Relaxed structures: amorphous As45Se33Te17S5

A learned potential made each cell by melting and quenching, and DFT then relaxed it at 0 K.

A cell of the glass, with its volume free (As44S5Se32Te17), relaxed in r2SCAN+rVV10:
98
Lattice="14.3374 0 0 0 14.3374 0 0 0 14.3374" pbc="T T T"
Se 7.659 11.512 0.277
Te 11.151 10.326 0.406
As 6.294 6.428 0.732
S 4.805 1.983 0.783
Se 13.42 7.354 0.943
As 10.076 6.075 1.03
As 9.006 3.792 1.222
Te 0.546 11.462 1.54
As 12.366 5.244 1.607
Se 6.755 8.616 1.687
As 8.999 12.544 1.99
Te 4.254 12.764 2.314
As 12.759 12.814 2.331
Se 7.526 0.062 2.405
Se 4.685 5.507 2.355
As 1.433 0.691 2.642
S 10.448 2.736 2.643
Te 2.885 8.968 2.8
As 1.898 3.124 3.005
Se 13.427 0.742 3.05
Se 9.928 7.316 3.096
As 2.283 11.437 3.49
Te 6.529 4.35 3.679
As 5.402 8.47 3.673
As 11.864 5.951 3.941
As 8.695 10.97 3.897
Te 1.22 6.396 4.342
S 12.504 11.666 4.278
As 10.148 4.179 4.383
Te 6.137 10.902 4.537
As 8.331 0.649 4.574
Te 14.236 3.915 4.59
Se 3.464 2.405 4.696
As 2.386 0.246 4.945
Te 7.69 6.554 5.29
As 9.067 12.769 5.541
As 11.529 13.338 5.45
Se 6.216 0.333 5.684
Se 11.157 2.86 6.122
Se 0.354 0.626 6.215
Se 9.47 8.345 6.607
As 0.829 7.42 6.73
Se 7.487 3.374 7.111
Te 5.608 6.355 7.149
As 4.957 8.916 7.137
Se 13.21 6.182 7.353
Te 1.919 11.534 7.438
As 7.147 10.1 7.466
S 12.092 12.539 7.495
As 9.749 3.904 7.822
As 6.886 1.155 7.864
As 9.318 0.394 7.964
As 1.237 3.84 8.032
As 10.22 11.393 8.051
Se 5.801 12.055 8.064
As 2.341 6.072 8.193
As 1.137 13.939 8.237
Se 3.453 0.369 8.27
As 9.503 7.899 8.944
Te 3.504 2.855 8.988
S 4.192 9.019 9.248
Se 10.115 2.175 9.416
Se 0.617 10.588 9.417
Se 9.192 13.02 9.595
As 13.219 6.854 9.685
Se 7.741 9.406 9.72
Te 11.365 9.654 9.657
As 4.244 11.294 9.716
Se 1.29 6.97 10.135
Se 14.267 1.601 10.381
As 0.669 3.89 10.478
Se 6.271 5.865 10.456
Se 12.705 4.681 10.588
Se 12.576 12.528 10.873
Te 6.826 2.075 11.093
As 1.587 11.665 11.379
Se 5.851 11.735 11.528
As 11.489 0.113 11.82
As 5.866 7.921 11.785
As 4.473 1.132 11.856
Te 9.312 4.932 12
Se 13.788 9.114 12.239
As 6.756 4.383 12.308
As 0.936 0.777 12.467
Se 2.703 9.86 12.556
As 13.78 11.477 12.7
Te 8.149 8.03 12.985
As 9.436 11.359 12.966
As 3.92 3.074 13.337
Se 9.668 13.749 13.255
Se 10.417 3.244 13.549
As 11.964 8.139 13.528
As 4.592 11.002 13.495
Se 1.505 2.778 13.641
Se 4.49 6.958 13.579
As 5.453 0.147 13.914
Te 13.053 0.572 13.882
As 3.393 13.085 14.2

A cell of the glass, with its volume free (As46S5Se34Te17), relaxed in r2SCAN+rVV10:
102
Lattice="14.4779 0 0 0 14.4779 0 0 0 14.4779" pbc="T T T"
Te 0.667 3.261 0.401
As 9.512 14.097 0.426
Se 11.802 0.354 0.49
Te 7.299 8.799 0.479
As 3.594 8.409 0.69
Se 10.647 8.742 0.762
Te 0.175 11.115 0.759
Se 4.284 3.815 0.86
Se 2.623 14.446 1.095
As 11.27 11.075 1.168
As 2.297 5.065 1.432
As 4.588 13.061 1.474
Se 9.359 2.881 1.725
As 9.77 5.283 1.658
As 11.598 2.019 2.21
Se 6.159 0.13 2.439
Se 9.808 11.884 2.894
Te 13.525 8.637 2.985
As 2.908 1.355 3.1
Te 12.073 5.08 3.053
Te 1.102 11.956 3.193
Se 8.041 5.528 3.318
As 8.162 7.937 3.688
Te 0.299 1.575 3.781
As 4.744 6.312 3.796
Se 5.735 8.465 3.765
As 11.679 13.107 3.98
Se 10.687 0.818 4.091
As 0.955 5.615 4.267
Se 2.624 7.402 4.303
As 11.927 7.224 4.554
S 3.349 14.295 4.704
As 14.036 10.486 4.79
As 5.653 14.262 4.771
Se 5.831 11.855 5.09
Se 7.836 2.808 5.467
As 5.372 3.013 5.52
Se 1.984 4.154 5.92
As 13.869 6.657 5.948
Se 8.656 7.824 5.96
Te 10.138 10.337 5.986
Te 0.167 14.268 5.956
Te 1.868 10.156 6.172
Se 10.979 12.877 6.236
Te 5.531 5.601 6.315
As 13.171 4.318 6.581
As 7.531 11.907 6.906
Se 8.193 1.088 7.032
Se 10.798 4.689 6.987
As 2.96 5.984 7.206
Se 4.754 1.93 7.501
Te 3.593 12.417 7.571
As 11.792 9.27 7.851
Te 13.127 0.888 7.963
Te 6.812 9.621 8.003
Se 13.351 11.065 8.262
As 6.935 2.18 8.741
As 6.004 13.04 8.65
As 0.571 2.48 8.801
S 13.819 4.386 8.753
As 1.671 9.677 8.842
Se 8.746 6.392 8.883
Te 0.446 7.364 8.979
Se 3.337 4.763 9.233
As 10.77 5.166 9.343
Se 3.766 8.431 9.395
As 9.333 11.681 9.492
Se 1.98 13.118 9.511
As 10.345 9.43 9.843
As 6.982 0.162 10.149
Te 9.858 2.758 10.128
As 5.856 11.038 10.073
Se 10.995 13.21 10.294
As 2.527 6.687 10.519
As 12.967 11.872 10.52
As 3.231 0.386 10.692
As 7.894 6.952 11.069
As 0.72 2.963 11.284
As 6.938 4.655 11.346
Se 12.062 9.86 11.427
Se 7.845 11.494 11.389
S 13.048 2.843 11.978
Se 1.336 0.787 12.091
Te 3.819 12.73 12.125
Se 5.264 2.01 12.184
Se 13.804 6.139 12.263
S 5.135 5.601 12.37
S 9.694 6.877 12.442
Se 1.128 9.299 12.36
As 8.645 0.772 12.79
As 9.986 2.883 12.765
As 3.842 3.812 12.951
As 9.257 9.013 13.246
Se 5.192 8.956 13.442
As 8.02 4.23 13.503
As 13 4.339 13.687
Se 10.175 12.098 13.729
Se 5.723 13.129 13.813
As 2.442 6.589 13.942
As 0.211 7.662 13.931
As 6.883 2.053 14.011
As 2.447 10.356 14.09

A cell of the glass, with its volume free (As44S5Se32Te17), relaxed in r2SCAN+rVV10:
98
Lattice="14.3348 0 0 0 14.3348 0 0 0 14.3348" pbc="T T T"
Te 4.748 10.312 0.216
As 6.501 12.279 0.181
As 12.208 3.406 0.6
Se 8.387 9.438 0.608
As 13.448 0.225 0.78
As 0.728 10.341 1.032
S 10.128 4.104 1.28
As 2.314 0.346 1.363
Te 7.112 1.81 1.524
As 10.779 7.259 1.488
As 9.753 11.073 1.715
Se 2.22 8.665 1.89
As 5.592 6.986 1.984
S 12.466 12.935 2.085
Se 1.738 2.644 2.187
Se 3.805 5.376 2.245
Se 12.895 6.231 2.189
Te 11.771 9.532 2.367
As 7.403 5.455 2.817
As 3.806 10.24 2.815
Se 4.175 14.079 2.782
As 10.69 14.143 2.814
As 4.641 3.549 3.571
Te 9.143 7.277 3.586
S 6.966 12.1 3.558
As 1.932 13.773 3.69
Se 1.499 11.486 3.815
Te 12.002 1.811 3.916
Se 5.119 8.352 3.88
As 8.882 10.994 4.037
Te 9.485 2.808 4.382
As 12.303 5.772 4.489
Se 6.336 4.742 4.876
Se 0.179 4.771 4.88
As 10.201 12.901 4.949
As 12.323 11.603 5.144
As 5.645 11.567 5.326
As 3.141 3.524 5.741
Se 12.953 7.782 5.662
Se 13.457 13.646 5.794
As 1.243 1.832 5.974
As 7.027 9.661 6.275
As 10.855 8.636 6.497
Se 6.322 13.411 6.718
S 10.233 5.366 6.842
Te 2.776 14.164 6.84
Te 8.986 1.796 6.918
Se 4.902 2.491 6.935
As 2.638 5.556 7.235
As 0.207 5.044 7.302
As 0.698 12.613 7.316
Se 5.144 8.708 7.448
Se 11.952 10.618 7.384
S 8.364 10.813 7.702
Se 12.378 2.507 7.812
As 8.526 4.254 7.837
As 0.406 2.709 8.173
As 12.035 0.155 8.38
As 10.701 6.981 8.442
Se 1.902 9.217 8.532
As 3.927 10.47 8.529
As 6.82 12.151 8.696
As 3.447 2.296 8.849
Te 8.302 7.739 9.191
Se 14.196 13.86 9.234
Se 3.494 4.769 9.312
Se 8.21 13.905 9.614
Se 5.318 1.286 9.984
Se 9.352 4.044 10.092
Te 13.993 7.245 10.333
As 11.89 8.886 10.298
As 7.535 5.579 10.532
As 10.136 12.714 10.51
Se 11.277 0.472 10.698
As 1.388 9.125 10.958
Te 4.747 10.059 11.045
Se 12.97 10.976 10.977
Te 4.143 13.622 11.229
Te 3.499 7.693 11.655
As 0.127 4.457 12.163
Te 5.754 3.442 12.315
Se 10.811 8.639 12.387
Se 8.096 6.481 12.69
As 6.253 14.011 12.747
Se 12.142 4.624 12.843
Se 0.949 2.254 12.865
As 7.918 10.885 13.028
Te 14.115 13.109 13.031
Te 9.814 12.696 13.147
As 12.412 10.358 13.258
Se 14.244 8.775 13.69
Te 2.295 11.935 13.84
Se 1.333 5.533 13.979
Se 11.489 1.214 14.124
As 5.181 1.494 14.074
As 6.994 4.908 14.123
As 8.701 3.105 14.153
As 2.512 3.439 14.33

A cell of the glass, with its volume free (As46S5Se34Te17), relaxed in r2SCAN+rVV10:
102
Lattice="14.4709 0 0 0 14.4709 0 0 0 14.4709" pbc="T T T"
Se 10.052 6.985 0.125
Te 7.357 10.486 0.082
As 9.059 4.926 0.95
As 6.527 1.619 1.131
As 4.62 7.753 1.145
As 12.344 1.694 1.348
As 13.557 3.924 1.453
Se 3.945 4.136 1.546
S 13.38 7.425 1.536
As 13.471 9.659 1.617
Te 2.957 11.554 1.558
Te 6.435 13.512 1.782
Se 11.061 10.096 1.979
As 9.962 8.017 2.304
As 4.795 9.879 2.433
S 8.311 2.044 2.506
As 2.115 5.322 2.667
Te 6.54 6.778 2.667
Se 13.806 0.432 2.78
Se 10.609 13.421 2.762
Te 11.537 4.546 3.04
Se 0.751 3.365 3.088
As 12.048 7.109 3.355
As 4.379 12.904 3.355
As 5.32 4.487 3.464
Se 3.143 0.468 3.617
Se 0.001 9.671 3.87
As 0.379 12.06 3.983
As 8.752 13.099 4.251
As 12.044 0.027 4.375
As 7.728 0.928 4.383
Se 3.722 8.965 4.38
As 7.212 10.24 4.47
Se 3.409 5.303 4.715
As 5.87 8.334 5.354
Te 0.263 6.332 5.478
Te 9.385 9.183 5.498
Se 9.519 2.02 5.582
Se 2.198 11.955 5.588
Se 13.137 12.709 5.561
As 2.237 14.37 5.829
Se 4.264 2.373 6.271
As 7.766 3.461 6.383
Se 9.705 13.193 6.524
Se 13.183 2.444 6.633
As 6.726 11.41 6.731
Se 9.343 5.182 6.803
As 0.531 8.608 6.829
As 4.457 0.077 7.02
Se 12.78 9.591 6.961
Te 5.47 5.673 7.358
As 9.073 11.006 7.413
As 12.541 4.639 7.541
Se 5.799 9.422 7.65
As 0.49 5.134 7.83
As 7.849 6.694 7.996
As 12.462 0.767 8.157
As 4.779 3.31 8.459
Te 7.213 2.355 8.766
Se 10.742 7.716 8.773
Se 3.153 10.759 8.813
As 0.3 7.34 8.977
As 10.601 2.123 9.079
As 2.76 7.269 9.126
Te 0.699 11.579 9.151
Te 3.309 0.378 9.383
As 12.483 9.392 9.364
Se 11.631 11.652 9.569
Te 7.225 12.863 9.623
Se 11.832 4.063 9.788
Te 14.188 0.766 10.175
Se 7.953 5.868 10.269
As 3.06 5.281 10.615
As 3.361 9.162 10.605
As 0.739 4.43 11.024
As 9.872 7.157 10.962
As 5.348 0.43 11.151
Se 8.894 9.34 11.282
Te 10.493 0.81 11.366
As 1.072 9.484 11.629
Te 6.256 11.347 11.623
Se 0.997 11.89 11.659
As 12.181 11.945 11.984
As 12.782 1.958 12.084
Te 14.112 6.395 12.314
As 1.974 1.406 12.361
S 12.355 9.828 12.613
Se 4.653 13.118 12.596
As 8.408 3.058 12.729
Se 4.257 1.938 12.819
Se 3.606 6.044 12.778
S 1.06 3.365 13.01
Se 9.977 12.268 13.07
As 9.98 9.902 13.412
Te 6.154 8.253 13.537
Se 7.792 0.879 13.678
As 13.206 0.283 13.929
S 10.265 3.659 13.928
As 1.628 6.734 14.026
Se 1.751 9.134 13.958
Se 6.993 4.484 14.096
Se 1.132 0.27 14.341

A cell of the glass, with its volume free (As44S5Se32Te17), relaxed in r2SCAN+rVV10:
98
Lattice="14.2513 0 0 0 14.2513 0 0 0 14.2513" pbc="T T T"
As 4.27 13.605 0.33
As 2.27 5.083 0.397
Se 8.837 8.453 0.44
Te 13.136 2.077 0.616
As 5.673 6.549 0.623
Se 4.033 9.75 0.603
Se 2.1 12.592 0.712
Te 2.69 2.507 0.975
As 13.732 6.11 1.122
As 10.833 1.07 1.444
Te 5.342 3.17 1.406
As 5.866 12.064 1.546
Se 7.419 14.049 1.823
As 11.916 10.431 2.003
Se 11.677 7.005 2.077
As 10.786 4.771 2.255
S 2.873 6.098 2.341
As 13.07 12.618 2.496
As 8.791 8.431 2.84
Se 1.053 9.134 2.775
As 0.858 6.746 3.147
Te 6.249 8.985 3.346
Te 9.679 10.851 3.287
Se 11.48 14.154 3.439
Se 3.615 12.884 3.617
As 1.728 0.175 3.735
Se 12.475 3.814 3.736
As 8.806 5.183 3.684
As 13.235 9.518 3.956
Se 2.637 2.361 4.284
Se 8.797 2.843 4.266
Te 5.866 6.474 4.485
Se 13.748 11.788 4.664
Se 5.972 1.309 5.049
As 10.036 6.253 5.54
Se 6.706 12.21 5.501
As 7.957 0.038 5.585
Se 3.674 7.453 5.599
As 4.728 13.566 5.628
As 11.773 4.53 5.896
S 1.296 14.038 5.949
As 10 2.888 6.362
As 2.993 5.275 6.406
As 2.24 1.727 6.631
Se 8.104 8.867 6.736
Se 0.183 2.956 6.776
Te 1.085 9.356 6.805
Se 10.003 11.912 6.8
Se 11.657 8.651 7.039
Se 5.181 4.878 7.368
Se 4.591 10.513 7.36
As 11.608 0.418 7.487
Te 8.909 4.979 7.525
S 7.917 0.47 7.841
As 9.821 9.838 8.117
As 3.374 12.533 8.072
Te 13.852 6.098 8.359
As 2.245 6.192 8.607
As 6.695 8.309 8.648
As 13.494 8.723 8.63
Te 13.082 12.693 8.559
As 9.67 13.524 8.587
As 2.93 9.363 8.699
S 11.865 1.961 9.108
As 14.074 2.401 9.114
As 4.521 3.283 9.06
As 0.774 0.052 9.331
Se 5.018 13.821 9.275
S 2.581 4.316 9.85
Se 6.679 10.34 9.986
Se 2.258 11.348 9.97
Se 8.429 7.369 10.069
Se 6.471 4.063 10.283
As 3.452 14.101 11.096
Se 11.704 7.464 11.327
As 12.192 12.877 11.343
As 6.718 1.936 11.419
Se 9.996 10.688 11.461
As 8.023 9.18 11.635
Te 3.817 7.202 11.734
As 14.042 6.967 11.769
Te 0.045 0.185 11.866
Te 10.153 2.803 11.992
Se 4.398 1.859 12.067
Te 13.971 4.341 12.068
Se 13.389 10.963 12.186
As 4.529 12.339 12.453
As 11.564 9.419 12.824
As 5.436 8.502 13.285
As 2.621 10.939 13.258
As 4.449 5.06 13.366
As 11.838 4.034 13.591
Te 7.727 2.848 13.711
As 8.146 13.577 13.85
Se 0.08 7.964 13.998
Se 7.331 11.33 13.984
Te 8.164 6.002 14.062
Te 10.836 13.177 14.124

A cell of the glass, with its volume free (As46S5Se34Te17), relaxed in r2SCAN+rVV10:
102
Lattice="14.5729 0 0 0 14.5729 0 0 0 14.5729" pbc="T T T"
Te 8.898 0.007 0.197
Se 5.485 6.01 0.238
As 4.359 9.578 0.193
Te 13.379 10.665 0.185
S 1.561 13.476 0.196
As 3.765 13.879 0.204
As 12.797 1.555 0.29
Te 14.024 5.226 0.687
Se 4.173 1.635 0.952
Se 10.321 11.875 1.002
As 7.081 7.668 1.072
S 13.043 14.052 1.223
As 0.463 2.134 1.267
As 11.423 4.54 1.356
Se 6.412 12.274 1.702
As 10.124 9.603 1.865
As 0.531 14.298 2.088
Se 8.834 3.906 2.286
Te 1.456 8.338 2.388
As 12.567 9.528 2.416
Se 2.656 4.596 2.482
As 4.493 13.404 2.543
Se 8.424 0.639 2.847
S 11.204 6.298 2.758
As 11.81 2.645 3.048
As 0.579 5.799 2.955
As 10.835 12.935 3.123
Se 3.07 11.589 3.294
Se 14.198 2.721 3.481
As 7.344 13.265 3.738
As 4.714 8.352 3.829
Se 12.734 11.498 3.763
As 9.612 5.253 4.041
Te 5.949 6.059 4.352
Se 9.148 11.784 4.413
As 3.624 4.765 4.679
Se 4.549 2.528 4.759
Se 6.128 9.928 4.975
Se 11.283 3.705 5.111
As 4.412 11.597 5.294
Se 2.98 8.105 5.533
Te 9.914 8.426 5.566
As 12.413 7.556 5.651
As 7.932 3.216 5.777
As 7.967 0.703 5.929
Te 13.399 0.048 6.109
As 2.765 10.282 6.566
As 5.679 3.149 6.827
As 11.878 10.941 6.804
S 13.355 9.243 6.92
Te 1.546 3.423 7.236
Se 12.332 5.865 7.346
Se 9.779 14.519 7.343
As 11.684 1.459 7.625
Se 2.51 14.28 7.58
As 6.334 0.946 7.81
Te 13.784 12.485 7.778
Se 8.88 3.84 7.865
As 9.666 8.391 8.203
As 6.84 10.856 8.286
Se 7.265 8.499 8.442
As 2.189 7.071 8.602
As 10.02 10.791 8.605
Se 4.303 5.963 8.669
As 1.231 1.35 8.837
Te 4.213 10.342 8.759
As 0.798 5.086 9.104
As 8.159 1.905 9.196
Te 13.105 7.383 9.497
Se 12.26 0.307 9.663
As 3.473 13.685 9.724
As 3.369 1.581 10.108
Se 12.685 3.705 10.156
Se 1.318 9.894 10.214
Se 6.675 3.384 10.469
As 8.091 13.673 10.621
Se 7.149 11.377 10.661
Te 12.772 9.913 10.811
S 10.388 10.297 10.775
Se 1.341 13.245 10.878
Te 9.695 5.163 10.96
As 4.239 5.329 10.968
As 1.82 7.648 11.015
Se 1.951 4.437 11.115
As 11.557 1.881 11.39
As 12.199 5.702 11.439
As 4.216 7.735 11.598
Te 8.146 7.203 11.927
Se 6.1 14.323 11.944
As 1.482 11.252 12.221
Se 9.808 13.684 12.188
Se 2.718 1.204 12.4
As 6.347 2.064 12.433
Se 13.524 1.158 12.621
Te 4.076 11.054 12.588
As 4.092 2.826 13.474
Te 8.455 2.557 13.892
As 3.639 7.304 13.97
Se 6.678 9.424 14.067
Te 0.669 8.643 14.338
Se 10.471 8.645 14.264
As 9.002 6.703 14.353
